Relaxed structures from a DFT study of Mg in place of Al at the 180° domain wall on (21-30) in wurtzite AlN

They can include metastable forms and reference structures, such as a clean host or a free molecule. Learned potentials proposed many of the starting structures, and made any amorphous part.

The defect with the wall at one place (Al161MgN162, charge -1), relaxed in r2SCAN+rVV10:
324
Lattice="14.9181 0 0 0 8.2116 0 -0.0002 2.931 27.5021" pbc="T T T"
N 2.639 0.241 0.374
N 7.612 0.241 0.374
N 12.584 0.241 0.374
Al 4.554 0.253 0.381
Al 9.526 0.253 0.38
Al 14.498 0.253 0.381
N 0.152 1.985 0.713
Al 2.067 1.971 0.717
N 5.125 1.985 0.714
Al 7.04 1.971 0.717
N 10.097 1.985 0.713
Al 12.012 1.972 0.717
N 2.635 5.527 1.395
Al 4.555 5.53 1.405
N 7.607 5.527 1.395
Al 9.527 5.53 1.405
N 12.579 5.528 1.394
Al 14.499 5.531 1.404
N 0.165 7.28 1.709
Al 2.051 7.273 1.703
N 5.138 7.279 1.71
Al 7.024 7.273 1.702
N 10.11 7.28 1.71
Al 11.997 7.274 1.703
N 2.648 2.59 2.386
Al 4.539 2.589 2.385
N 7.621 2.59 2.387
Al 9.512 2.589 2.384
N 12.593 2.591 2.386
Al 14.484 2.589 2.384
N 0.162 4.343 2.724
Al 2.054 4.347 2.722
N 5.135 4.342 2.726
Al 7.027 4.347 2.723
N 10.107 4.342 2.726
Al 11.999 4.348 2.722
N 2.643 7.866 3.398
Al 4.54 7.868 3.408
N 7.616 7.866 3.398
Al 9.513 7.869 3.407
N 12.588 7.867 3.398
Al 14.485 7.869 3.407
N 0.157 1.415 3.736
Al 2.055 1.413 3.743
N 5.131 1.415 3.738
Al 7.028 1.413 3.743
N 10.103 1.415 3.738
Al 12.001 1.413 3.744
N 2.644 4.931 4.415
Al 4.541 4.931 4.423
N 7.617 4.931 4.416
Al 9.514 4.932 4.423
N 12.588 4.932 4.414
Al 14.486 4.932 4.42
N 0.157 6.692 4.751
Al 2.056 6.691 4.756
N 5.13 6.691 4.753
Al 7.029 6.692 4.756
N 10.103 6.692 4.753
Al 12.002 6.693 4.757
N 2.644 1.999 5.429
Al 4.542 1.998 5.436
N 7.618 1.999 5.43
Al 9.516 1.999 5.436
N 12.589 2 5.43
Al 14.487 1.999 5.435
N 0.158 3.758 5.76
Al 2.055 3.758 5.773
N 5.132 3.757 5.767
Al 7.029 3.758 5.774
N 10.103 3.758 5.769
Al 12.001 3.76 5.773
N 2.643 7.277 6.446
N 7.618 7.278 6.446
N 12.589 7.279 6.447
Al 4.542 7.277 6.454
Al 9.517 7.278 6.455
Al 14.489 7.279 6.454
N 0.156 0.827 6.781
Al 2.053 0.826 6.787
N 5.132 0.826 6.782
Al 7.027 0.826 6.786
N 10.104 0.827 6.784
Al 12.003 0.828 6.791
N 2.647 4.341 7.457
Al 4.542 4.344 7.465
N 7.618 4.343 7.46
Al 9.515 4.346 7.468
N 12.587 4.345 7.457
Al 14.486 4.345 7.456
N 0.156 6.099 7.794
Al 2.053 6.097 7.803
N 5.133 6.101 7.799
Al 7.027 6.1 7.802
N 10.103 6.104 7.803
Al 12.001 6.103 7.806
N 2.653 1.414 8.47
Al 4.543 1.411 8.486
N 7.621 1.415 8.473
Al 9.512 1.411 8.487
N 12.594 1.418 8.479
Al 14.49 1.411 8.493
N 0.164 3.173 8.79
Al 2.052 3.168 8.825
N 5.14 3.168 8.808
Al 7.028 3.169 8.825
N 10.102 3.167 8.813
Al 11.994 3.174 8.826
N 2.658 6.68 9.489
Al 4.541 6.692 9.507
N 7.623 6.689 9.489
Al 9.509 6.697 9.508
N 12.594 6.695 9.493
Al 14.486 6.69 9.505
N 0.167 8.424 9.786
Al 2.077 8.431 9.8
N 5.126 8.439 9.803
Al 7.044 8.438 9.804
N 10.086 8.444 9.808
Al 12.011 8.444 9.813
N 2.651 3.771 10.482
Al 4.56 3.786 10.487
N 7.612 3.771 10.489
Al 9.529 3.784 10.498
N 12.558 3.79 10.481
Al 14.487 3.782 10.472
N 0.153 5.515 10.826
Al 2.063 5.497 10.832
N 5.134 5.518 10.829
Al 7.046 5.504 10.83
N 10.083 5.521 10.833
Al 12.003 5.513 10.834
N 2.187 9.031 11.569
Al 5.227 9.048 11.587
N 7.144 9.033 11.579
N 12.09 9.035 11.587
Al 0.261 9.053 11.571
Al 10.19 9.05 11.597
N 14.572 2.527 11.795
Al 2.752 2.556 11.93
N 4.684 2.57 11.902
Al 7.7 2.559 11.932
N 9.617 2.572 11.929
Al 12.708 2.551 11.914
Al 0.249 6.128 12.624
N 2.181 6.112 12.6
Al 5.226 6.118 12.615
N 7.148 6.111 12.604
Al 10.189 6.118 12.62
N 12.095 6.121 12.604
Al 2.753 7.859 12.912
N 4.647 7.868 12.921
Al 7.723 7.857 12.915
N 9.602 7.866 12.925
Al 12.704 7.862 12.914
N 14.59 7.885 12.909
Mg 0.257 3.172 13.591
N 2.294 3.17 13.599
Al 5.208 3.173 13.597
N 7.115 3.173 13.602
Al 10.228 3.173 13.596
N 12.117 3.174 13.599
Al 2.759 4.923 13.931
N 4.662 4.944 13.944
Al 7.716 4.926 13.934
N 9.609 4.924 13.943
Al 12.71 4.947 13.935
N 14.553 5.05 13.965
Al 0.257 8.447 14.632
N 2.166 8.443 14.614
N 7.134 8.448 14.615
N 12.094 8.441 14.614
Al 5.237 8.45 14.621
Al 10.208 8.453 14.618
Al 2.754 1.998 14.949
N 4.665 1.988 14.97
Al 7.715 1.999 14.952
N 9.614 2.001 14.955
Al 12.71 1.986 14.966
N 14.557 1.916 15.055
Al 0.261 5.518 15.63
N 2.168 5.513 15.637
Al 5.237 5.517 15.636
N 7.134 5.515 15.637
Al 10.206 5.515 15.635
N 12.09 5.515 15.643
Al 2.744 7.273 15.966
N 4.649 7.275 15.976
Al 7.719 7.276 15.967
N 9.613 7.277 15.973
Al 12.702 7.273 15.965
N 14.596 7.268 16
Al 5.237 2.581 16.65
Al 10.204 2.584 16.646
Al 0.258 2.566 16.654
N 2.166 2.579 16.659
N 7.135 2.584 16.655
N 12.091 2.585 16.661
Al 2.746 4.339 16.981
N 4.65 4.341 16.992
Al 7.719 4.344 16.986
N 9.612 4.344 16.993
Al 12.697 4.341 16.98
N 14.594 4.336 16.998
Al 0.262 7.867 17.669
N 2.164 7.863 17.672
Al 5.233 7.863 17.663
N 7.131 7.862 17.668
Al 10.211 7.863 17.66
N 12.106 7.864 17.668
Al 2.749 9.622 18.003
N 4.65 9.621 18.013
Al 7.721 9.621 18.001
N 9.616 9.62 18.008
Al 12.7 9.624 18
N 14.595 9.62 18.041
Al 0.263 4.927 18.676
N 2.164 4.929 18.686
Al 5.234 4.929 18.678
N 7.132 4.931 18.686
Al 10.211 4.929 18.676
N 12.107 4.93 18.686
Al 2.748 6.689 19.016
N 4.648 6.689 19.025
Al 7.723 6.689 19.015
N 9.62 6.689 19.021
Al 12.699 6.69 19.014
N 14.595 6.687 19.031
Al 0.267 10.209 19.708
N 2.166 10.209 19.708
Al 5.236 10.208 19.697
N 7.134 10.209 19.702
Al 10.21 10.208 19.693
N 12.106 10.209 19.704
Al 2.751 3.757 20.032
N 4.649 3.757 20.04
Al 7.723 3.757 20.031
N 9.62 3.757 20.037
Al 12.698 3.757 20.031
N 14.595 3.758 20.046
Al 0.265 7.276 20.713
N 2.164 7.276 20.718
Al 5.237 7.276 20.71
N 7.135 7.276 20.715
Al 10.211 7.276 20.708
N 12.108 7.277 20.716
Al 7.724 9.036 21.049
Al 12.698 9.036 21.049
Al 2.752 9.035 21.052
N 4.65 9.035 21.058
N 9.621 9.035 21.055
N 14.595 9.034 21.067
Al 0.265 4.345 21.729
N 2.164 4.344 21.733
Al 5.237 4.343 21.726
N 7.135 4.344 21.73
Al 10.211 4.343 21.724
N 12.108 4.344 21.731
Al 2.752 6.103 22.065
N 4.65 6.102 22.07
Al 7.724 6.103 22.063
N 9.622 6.103 22.068
Al 12.697 6.103 22.063
N 14.595 6.103 22.074
Al 5.237 9.622 22.746
N 7.136 9.623 22.748
Al 10.21 9.622 22.744
N 12.108 9.623 22.749
Al 0.265 9.622 22.75
N 2.164 9.623 22.752
Al 2.753 3.171 23.078
N 4.65 3.171 23.085
Al 7.726 3.171 23.077
N 9.622 3.172 23.083
Al 12.698 3.171 23.077
N 14.595 3.172 23.087
Al 0.265 6.69 23.759
N 2.164 6.687 23.763
Al 5.238 6.689 23.757
N 7.136 6.687 23.761
Al 10.211 6.689 23.756
N 12.108 6.687 23.762
Al 2.754 8.445 24.096
N 4.651 8.447 24.104
Al 7.726 8.445 24.094
N 9.622 8.447 24.102
Al 12.699 8.445 24.094
N 14.595 8.447 24.107
Al 0.267 3.756 24.78
N 2.159 3.761 24.775
Al 5.24 3.756 24.778
N 7.131 3.76 24.773
Al 10.212 3.756 24.777
N 12.104 3.76 24.774
Al 2.755 5.514 25.117
N 4.646 5.512 25.114
Al 7.728 5.514 25.115
N 9.618 5.512 25.113
Al 12.7 5.514 25.116
N 14.591 5.512 25.115
Al 0.269 9.041 25.8
N 2.156 9.035 25.793
Al 5.242 9.041 25.799
N 7.129 9.035 25.791
Al 10.214 9.041 25.798
N 12.101 9.035 25.791
Al 2.739 10.784 26.096
N 4.659 10.787 26.106
Al 7.712 10.784 26.095
N 9.631 10.787 26.105
Al 12.684 10.784 26.096
N 14.604 10.787 26.107
Al 0.254 6.132 26.784
N 2.169 6.118 26.788
Al 5.227 6.131 26.784
N 7.142 6.118 26.786
Al 10.199 6.131 26.783
N 12.114 6.118 26.787
Al 2.74 7.85 27.121
Al 7.713 7.85 27.12
Al 12.685 7.85 27.12
N 4.655 7.862 27.127
N 9.627 7.862 27.126
N 14.599 7.862 27.127

The defect with the wall at one place (Al161MgN162, charge -1), relaxed in r2SCAN+rVV10:
324
Lattice="14.9181 0 0 0 8.2116 0 -0.0002 2.931 27.5021" pbc="T T T"
N 2.639 0.241 0.373
N 7.611 0.241 0.374
N 12.583 0.241 0.373
Al 4.554 0.253 0.381
Al 9.526 0.253 0.38
Al 14.498 0.253 0.379
N 0.152 1.985 0.712
Al 2.067 1.971 0.717
N 5.125 1.985 0.714
Al 7.04 1.971 0.718
N 10.096 1.985 0.714
Al 12.011 1.971 0.717
N 2.635 5.527 1.395
Al 4.555 5.53 1.406
N 7.607 5.527 1.396
Al 9.527 5.53 1.406
N 12.579 5.527 1.394
Al 14.499 5.53 1.403
N 0.165 7.279 1.707
Al 2.051 7.273 1.701
N 5.138 7.28 1.71
Al 7.024 7.273 1.703
N 10.109 7.28 1.71
Al 11.996 7.273 1.701
N 2.649 2.59 2.386
Al 4.539 2.588 2.385
N 7.621 2.59 2.388
Al 9.511 2.588 2.385
N 12.593 2.591 2.386
Al 14.484 2.589 2.382
N 0.162 4.342 2.721
Al 2.054 4.347 2.721
N 5.136 4.342 2.727
Al 7.027 4.347 2.724
N 10.107 4.342 2.727
Al 11.998 4.347 2.721
N 2.644 7.867 3.396
Al 4.54 7.869 3.407
N 7.616 7.867 3.399
Al 9.513 7.869 3.407
N 12.588 7.867 3.396
Al 14.485 7.869 3.404
N 0.157 1.415 3.734
Al 2.055 1.413 3.742
N 5.131 1.415 3.74
Al 7.028 1.413 3.745
N 10.103 1.415 3.739
Al 12 1.413 3.743
N 2.645 4.931 4.413
Al 4.541 4.931 4.425
N 7.617 4.931 4.418
Al 9.513 4.931 4.425
N 12.588 4.931 4.414
Al 14.486 4.932 4.417
N 0.157 6.691 4.746
Al 2.056 6.691 4.753
N 5.131 6.691 4.752
Al 7.029 6.692 4.757
N 10.103 6.691 4.752
Al 12.002 6.692 4.754
N 2.645 1.999 5.429
Al 4.542 1.999 5.438
N 7.618 2 5.433
Al 9.515 1.999 5.438
N 12.589 2 5.429
Al 14.488 2 5.431
N 0.158 3.759 5.756
Al 2.056 3.759 5.772
N 5.133 3.758 5.771
Al 7.03 3.759 5.778
N 10.102 3.759 5.772
Al 12 3.759 5.773
N 2.645 7.277 6.441
N 7.618 7.278 6.446
N 12.589 7.278 6.442
Al 14.488 7.278 6.447
Al 4.542 7.277 6.453
Al 9.516 7.278 6.452
N 0.158 0.824 6.775
Al 2.055 0.825 6.788
N 5.132 0.825 6.785
Al 7.029 0.825 6.793
N 10.104 0.825 6.785
Al 12.003 0.826 6.79
N 2.648 4.345 7.456
Al 4.544 4.344 7.472
N 7.62 4.345 7.467
Al 9.518 4.345 7.475
N 12.586 4.346 7.459
Al 14.486 4.346 7.453
N 0.157 6.101 7.786
Al 2.055 6.103 7.8
N 5.134 6.105 7.799
Al 7.029 6.106 7.805
N 10.103 6.106 7.8
Al 12 6.106 7.802
N 2.645 1.409 8.473
Al 4.542 1.412 8.484
N 7.621 1.41 8.479
Al 9.519 1.412 8.485
N 12.59 1.41 8.476
Al 14.492 1.412 8.478
N 0.157 3.175 8.781
Al 2.051 3.169 8.816
N 5.137 3.169 8.816
Al 7.031 3.167 8.824
N 10.105 3.17 8.821
Al 12.004 3.17 8.822
N 2.652 6.691 9.484
Al 4.541 6.689 9.504
N 7.625 6.695 9.492
Al 9.517 6.69 9.506
N 12.591 6.692 9.488
Al 14.486 6.68 9.495
N 0.161 8.426 9.803
Al 2.049 8.444 9.838
N 5.141 8.445 9.829
Al 7.03 8.449 9.845
N 10.109 8.447 9.834
Al 12.002 8.448 9.843
N 2.661 3.761 10.492
Al 4.536 3.764 10.521
N 7.632 3.755 10.514
Al 9.519 3.761 10.53
N 12.598 3.762 10.505
Al 14.496 3.757 10.501
N 0.149 5.512 10.818
Al 2.066 5.502 10.819
N 5.13 5.51 10.823
Al 7.047 5.506 10.823
N 10.092 5.51 10.826
Al 12.018 5.509 10.826
N 2.649 9.041 11.493
N 12.581 9.049 11.504
Al 4.549 9.066 11.504
N 7.618 9.056 11.508
Al 9.536 9.068 11.515
Al 14.509 9.066 11.483
N 0.185 2.55 11.719
Al 2.055 2.57 11.839
N 5.134 2.582 11.835
Al 7.035 2.574 11.852
N 10.114 2.586 11.855
Al 12.04 2.576 11.854
Al 0.253 6.132 12.614
N 2.177 6.107 12.59
Al 5.226 6.122 12.607
N 7.144 6.107 12.598
Al 10.195 6.119 12.61
N 12.097 6.114 12.598
Al 2.736 7.838 12.938
Al 7.71 7.839 12.944
N 9.62 7.85 12.943
Al 12.7 7.839 12.945
N 4.662 7.855 12.939
N 14.609 7.874 12.929
Mg 0.19 3.175 13.631
N 2.307 3.16 13.579
Al 5.171 3.179 13.624
N 7.122 3.18 13.627
Al 10.216 3.185 13.639
N 12.136 3.183 13.637
Al 2.754 4.91 13.915
Al 7.717 4.92 13.929
N 9.607 4.93 13.94
Al 12.714 4.95 13.939
N 4.654 4.95 13.941
N 14.552 5.062 13.965
Al 0.26 8.444 14.63
N 2.162 8.443 14.617
N 12.091 8.443 14.618
Al 5.237 8.45 14.614
N 7.13 8.452 14.618
Al 10.21 8.452 14.612
Al 2.749 1.999 14.933
Al 7.714 2.003 14.946
N 4.655 1.983 14.973
N 9.61 1.997 14.958
Al 12.71 1.984 14.974
N 14.551 1.904 15.07
Al 0.263 5.522 15.631
N 2.169 5.512 15.629
Al 5.235 5.521 15.632
N 7.134 5.519 15.634
Al 10.204 5.522 15.636
N 12.088 5.521 15.645
Al 2.746 7.271 15.966
N 4.649 7.277 15.977
Al 7.718 7.277 15.971
N 9.612 7.281 15.976
Al 12.703 7.274 15.972
N 14.595 7.268 16.004
Al 0.26 2.564 16.661
N 2.166 2.578 16.653
Al 5.236 2.58 16.651
N 7.134 2.582 16.655
Al 10.202 2.584 16.652
N 12.088 2.584 16.667
Al 2.745 4.338 16.975
N 4.65 4.341 16.989
Al 7.716 4.344 16.983
N 9.61 4.345 16.991
Al 12.695 4.341 16.981
N 14.592 4.335 16.996
Al 0.262 7.867 17.671
N 2.164 7.862 17.671
Al 5.232 7.863 17.663
N 7.13 7.863 17.669
Al 10.21 7.864 17.662
N 12.104 7.866 17.672
Al 2.748 9.623 17.999
N 4.649 9.621 18.014
Al 7.719 9.622 18.002
N 9.614 9.62 18.011
Al 12.7 9.625 18.006
N 14.594 9.619 18.046
Al 0.263 4.927 18.675
N 2.163 4.928 18.683
Al 5.233 4.929 18.676
N 7.131 4.931 18.684
Al 10.21 4.93 18.676
N 12.106 4.931 18.686
Al 2.748 6.688 19.015
N 4.647 6.688 19.025
Al 7.721 6.689 19.016
N 9.619 6.69 19.022
Al 12.698 6.69 19.016
N 14.595 6.686 19.032
Al 0.267 10.209 19.711
N 2.166 10.209 19.706
Al 5.235 10.208 19.697
N 7.133 10.209 19.703
Al 10.209 10.209 19.695
N 12.104 10.21 19.707
Al 2.75 3.757 20.03
N 4.648 3.757 20.039
Al 7.722 3.757 20.031
N 9.619 3.757 20.037
Al 12.697 3.757 20.032
N 14.595 3.759 20.045
Al 0.264 7.276 20.714
N 2.163 7.276 20.718
Al 5.236 7.275 20.71
N 7.134 7.276 20.716
Al 10.21 7.276 20.709
N 12.107 7.277 20.717
Al 7.723 9.036 21.049
Al 2.751 9.035 21.051
N 4.649 9.034 21.058
N 9.62 9.035 21.056
Al 12.697 9.036 21.051
N 14.595 9.034 21.068
Al 0.265 4.345 21.728
N 2.163 4.344 21.731
Al 5.236 4.343 21.726
N 7.134 4.344 21.73
Al 10.21 4.343 21.724
N 12.107 4.344 21.731
Al 2.751 6.103 22.065
N 4.649 6.102 22.07
Al 7.723 6.103 22.064
N 9.621 6.103 22.069
Al 12.697 6.103 22.064
N 14.594 6.103 22.074
Al 5.236 9.622 22.746
N 7.135 9.623 22.749
Al 10.209 9.622 22.745
Al 0.264 9.622 22.751
N 2.164 9.622 22.751
N 12.107 9.623 22.751
Al 2.752 3.171 23.078
N 4.649 3.171 23.085
Al 7.725 3.171 23.077
N 9.621 3.172 23.084
Al 12.698 3.171 23.077
N 14.595 3.172 23.087
Al 0.265 6.69 23.759
N 2.163 6.687 23.763
Al 5.238 6.689 23.757
N 7.135 6.687 23.761
Al 10.21 6.689 23.756
N 12.108 6.687 23.762
Al 2.753 8.445 24.095
N 4.65 8.447 24.104
Al 7.725 8.445 24.094
N 9.622 8.447 24.102
Al 12.698 8.445 24.095
N 14.595 8.447 24.107
Al 0.266 3.756 24.779
N 2.158 3.761 24.774
Al 5.239 3.756 24.778
N 7.131 3.76 24.774
Al 10.211 3.756 24.777
N 12.103 3.761 24.774
Al 2.755 5.514 25.116
N 4.645 5.512 25.114
Al 7.727 5.514 25.116
N 9.617 5.512 25.113
Al 12.699 5.514 25.116
N 14.59 5.512 25.115
Al 0.269 9.041 25.8
N 2.156 9.035 25.792
Al 5.242 9.041 25.799
N 7.128 9.034 25.791
Al 10.214 9.041 25.798
N 12.1 9.035 25.791
Al 2.739 10.784 26.096
N 4.659 10.787 26.106
Al 7.711 10.784 26.096
N 9.631 10.787 26.105
Al 12.683 10.784 26.095
N 14.604 10.787 26.105
Al 0.254 6.132 26.784
N 2.169 6.118 26.787
Al 5.227 6.131 26.784
N 7.142 6.117 26.787
Al 10.198 6.131 26.783
N 12.113 6.118 26.787
Al 2.741 7.85 27.121
Al 7.712 7.849 27.121
Al 12.684 7.849 27.12
N 4.655 7.861 27.127
N 9.626 7.862 27.127
N 14.599 7.861 27.126

The defect with the wall at one place (Al161MgN162, charge -1), relaxed in r2SCAN+rVV10:
324
Lattice="14.9181 0 0 0 8.2116 0 -0.0002 2.931 27.5021" pbc="T T T"
N 2.639 0.241 0.374
N 7.611 0.241 0.374
N 12.583 0.241 0.373
Al 4.554 0.253 0.381
Al 9.525 0.253 0.38
Al 14.498 0.253 0.38
N 0.152 1.984 0.712
Al 2.067 1.971 0.717
N 5.125 1.985 0.715
Al 7.04 1.971 0.718
N 10.096 1.985 0.714
Al 12.011 1.971 0.716
N 2.635 5.528 1.394
Al 4.555 5.53 1.406
N 7.607 5.527 1.396
Al 9.527 5.53 1.405
N 12.579 5.528 1.393
Al 14.499 5.531 1.403
N 0.164 7.279 1.707
Al 2.051 7.273 1.702
N 5.138 7.28 1.71
Al 7.024 7.273 1.703
N 10.109 7.28 1.71
Al 11.996 7.273 1.701
N 2.648 2.59 2.386
Al 4.539 2.589 2.386
N 7.62 2.59 2.388
Al 9.511 2.589 2.385
N 12.592 2.591 2.386
Al 14.484 2.589 2.382
N 0.162 4.342 2.721
Al 2.054 4.347 2.721
N 5.135 4.342 2.727
Al 7.026 4.347 2.724
N 10.106 4.342 2.726
Al 11.998 4.347 2.72
N 2.643 7.867 3.397
Al 4.54 7.869 3.408
N 7.615 7.867 3.399
Al 9.512 7.869 3.407
N 12.588 7.867 3.396
Al 14.485 7.869 3.404
N 0.157 1.415 3.734
Al 2.055 1.413 3.743
N 5.13 1.415 3.74
Al 7.027 1.413 3.746
N 10.102 1.415 3.739
Al 12 1.413 3.743
N 2.645 4.932 4.413
Al 4.54 4.931 4.424
N 7.616 4.931 4.417
Al 9.512 4.931 4.423
N 12.587 4.932 4.412
Al 14.485 4.933 4.415
N 0.157 6.691 4.747
Al 2.056 6.692 4.755
N 5.13 6.692 4.753
Al 7.029 6.692 4.758
N 10.102 6.692 4.752
Al 12.001 6.693 4.754
N 2.644 1.999 5.429
Al 4.541 2 5.438
N 7.617 1.999 5.434
Al 9.514 1.999 5.438
N 12.588 2 5.429
Al 14.487 2 5.432
N 0.157 3.759 5.754
Al 2.055 3.759 5.77
N 5.132 3.758 5.769
Al 7.029 3.76 5.777
N 10.101 3.759 5.769
Al 11.999 3.76 5.77
N 2.644 7.278 6.443
N 7.617 7.279 6.447
N 12.588 7.279 6.441
Al 14.487 7.279 6.447
Al 4.541 7.278 6.454
Al 9.514 7.279 6.452
N 0.157 0.825 6.776
Al 2.054 0.826 6.79
N 5.131 0.826 6.787
Al 7.028 0.826 6.794
N 10.103 0.826 6.786
Al 12.002 0.827 6.79
Al 14.484 4.346 7.449
N 2.647 4.345 7.453
Al 4.542 4.344 7.469
N 7.618 4.346 7.464
Al 9.516 4.345 7.47
N 12.585 4.347 7.454
N 0.157 6.1 7.786
Al 2.055 6.102 7.804
N 5.133 6.104 7.8
Al 7.029 6.105 7.808
N 10.101 6.105 7.799
Al 12 6.105 7.802
N 2.644 1.412 8.476
Al 4.542 1.413 8.489
N 7.62 1.413 8.481
Al 9.519 1.412 8.488
N 12.589 1.413 8.477
Al 14.492 1.413 8.482
N 0.156 3.179 8.778
Al 2.05 3.175 8.816
N 5.136 3.173 8.814
Al 7.03 3.173 8.824
N 10.104 3.173 8.817
Al 12.003 3.174 8.818
N 2.646 6.686 9.488
Al 4.541 6.69 9.5
N 7.619 6.69 9.495
Al 9.516 6.692 9.5
N 12.585 6.688 9.485
Al 14.485 6.681 9.488
N 0.155 8.427 9.806
Al 2.049 8.443 9.833
N 5.135 8.447 9.833
Al 7.029 8.448 9.839
Al 12.004 8.448 9.836
N 10.104 8.45 9.836
N 2.656 3.768 10.491
Al 4.536 3.759 10.518
N 7.628 3.76 10.512
Al 9.521 3.755 10.525
N 12.593 3.766 10.5
Al 14.495 3.753 10.496
N 0.157 5.519 10.842
N 5.141 5.516 10.848
N 10.104 5.514 10.846
Al 2.048 5.512 10.858
Al 7.029 5.515 10.86
Al 11.998 5.516 10.852
N 2.659 9.025 11.515
Al 4.534 9.043 11.537
N 7.631 9.04 11.528
Al 9.518 9.048 11.543
N 12.595 9.034 11.524
Al 14.493 9.046 11.513
N 0.179 2.54 11.71
Al 2.054 2.573 11.829
N 5.129 2.574 11.829
Al 7.036 2.576 11.843
N 10.11 2.581 11.849
Al 12.042 2.58 11.844
N 2.643 6.124 12.519
Al 4.551 6.138 12.525
N 7.615 6.119 12.525
Al 9.532 6.129 12.528
N 12.559 6.124 12.512
Al 14.491 6.152 12.53
N 0.15 7.883 12.857
Al 2.059 7.856 12.856
N 5.135 7.868 12.863
Al 7.046 7.852 12.861
N 10.089 7.865 12.867
Al 12.01 7.854 12.862
Mg 0.193 3.175 13.62
N 2.298 3.154 13.574
Al 5.175 3.182 13.615
N 7.119 3.172 13.62
Al 10.219 3.187 13.63
N 12.134 3.175 13.631
Al 2.734 4.89 13.947
N 4.67 4.936 13.957
Al 7.701 4.899 13.958
N 9.62 4.913 13.961
Al 12.709 4.925 13.971
N 14.574 5.043 13.988
N 2.178 8.445 14.639
N 12.098 8.447 14.646
Al 5.224 8.458 14.648
N 7.148 8.456 14.642
Al 10.191 8.46 14.65
Al 0.247 8.447 14.664
Al 2.752 1.992 14.927
Al 7.718 1.997 14.941
N 4.652 1.988 14.969
N 9.609 2.002 14.957
Al 12.712 1.976 14.969
N 14.55 1.909 15.067
Al 0.27 5.522 15.632
N 2.169 5.514 15.637
Al 5.238 5.519 15.626
N 7.131 5.521 15.638
Al 10.208 5.519 15.63
N 12.088 5.522 15.648
Al 2.751 7.272 15.963
N 4.648 7.272 15.98
Al 7.721 7.277 15.967
N 9.609 7.274 15.98
Al 12.707 7.274 15.969
N 14.594 7.263 16.009
N 2.168 2.58 16.649
Al 5.237 2.584 16.649
Al 0.263 2.568 16.66
N 7.136 2.585 16.652
Al 10.205 2.589 16.652
N 12.09 2.587 16.665
Al 2.749 4.337 16.981
N 4.652 4.344 16.991
Al 7.719 4.343 16.987
N 9.613 4.347 16.994
Al 12.698 4.341 16.985
N 14.595 4.337 17
Al 0.266 7.866 17.676
N 2.166 7.86 17.672
Al 5.235 7.861 17.666
N 7.132 7.861 17.67
Al 10.212 7.862 17.665
N 12.106 7.863 17.673
Al 2.749 9.622 17.996
N 4.651 9.621 18.01
Al 7.72 9.621 17.999
N 9.616 9.62 18.008
Al 12.7 9.624 18.003
N 14.596 9.619 18.044
Al 0.265 4.927 18.678
N 2.165 4.928 18.685
Al 5.235 4.929 18.677
N 7.133 4.931 18.686
Al 10.211 4.93 18.677
N 12.107 4.931 18.688
Al 2.749 6.688 19.017
N 4.649 6.688 19.026
Al 7.723 6.69 19.017
N 9.62 6.689 19.024
Al 12.699 6.69 19.017
N 14.596 6.686 19.035
Al 0.268 10.209 19.71
N 2.167 10.208 19.705
Al 5.236 10.208 19.696
N 7.134 10.209 19.701
Al 10.21 10.208 19.694
N 12.106 10.209 19.706
Al 2.752 3.756 20.032
N 4.65 3.756 20.04
Al 7.723 3.757 20.031
N 9.62 3.756 20.038
Al 12.698 3.757 20.032
N 14.596 3.758 20.047
Al 0.266 7.276 20.716
N 2.164 7.276 20.719
Al 5.237 7.275 20.711
N 7.135 7.276 20.717
Al 10.211 7.276 20.71
N 12.108 7.277 20.718
Al 7.724 9.036 21.049
Al 2.753 9.035 21.05
N 4.651 9.035 21.057
N 9.621 9.035 21.055
Al 12.698 9.036 21.051
N 14.596 9.034 21.068
Al 0.266 4.344 21.73
N 2.164 4.344 21.732
Al 5.238 4.342 21.726
N 7.136 4.343 21.73
Al 10.211 4.343 21.725
N 12.108 4.344 21.732
Al 2.752 6.102 22.066
N 4.65 6.102 22.071
Al 7.724 6.102 22.064
N 9.622 6.102 22.069
Al 12.698 6.103 22.065
N 14.595 6.102 22.075
Al 5.237 9.622 22.746
N 7.136 9.622 22.748
Al 10.21 9.622 22.744
Al 0.265 9.622 22.751
N 2.165 9.622 22.751
N 12.108 9.623 22.75
Al 2.753 3.171 23.078
N 4.65 3.171 23.085
Al 7.726 3.171 23.077
N 9.622 3.171 23.084
Al 12.699 3.171 23.078
N 14.595 3.171 23.088
Al 0.266 6.69 23.76
N 2.164 6.687 23.763
Al 5.238 6.689 23.758
N 7.136 6.687 23.762
Al 10.211 6.689 23.757
N 12.108 6.687 23.763
Al 2.754 8.445 24.095
N 4.651 8.447 24.103
Al 7.726 8.445 24.094
N 9.622 8.447 24.102
Al 12.699 8.445 24.095
N 14.595 8.447 24.107
Al 0.267 3.756 24.78
N 2.159 3.76 24.775
Al 5.24 3.755 24.779
N 7.131 3.76 24.774
Al 10.212 3.755 24.778
N 12.103 3.76 24.774
Al 2.755 5.514 25.117
N 4.646 5.512 25.114
Al 7.727 5.513 25.116
N 9.617 5.512 25.113
Al 12.7 5.514 25.116
N 14.59 5.512 25.115
Al 0.269 9.041 25.8
N 2.156 9.035 25.792
Al 5.242 9.041 25.799
N 7.129 9.034 25.791
Al 10.214 9.041 25.798
N 12.1 9.035 25.791
Al 2.739 10.784 26.096
N 4.66 10.787 26.106
Al 7.711 10.784 26.096
N 9.631 10.787 26.105
Al 12.684 10.784 26.095
N 14.604 10.787 26.106
Al 0.254 6.131 26.784
N 2.169 6.118 26.787
Al 5.227 6.131 26.784
N 7.142 6.117 26.787
Al 10.198 6.131 26.783
N 12.113 6.118 26.787
Al 2.741 7.849 27.121
Al 7.712 7.849 27.121
Al 12.684 7.849 27.119
N 4.655 7.862 27.127
N 9.626 7.862 27.127
N 14.599 7.861 27.126
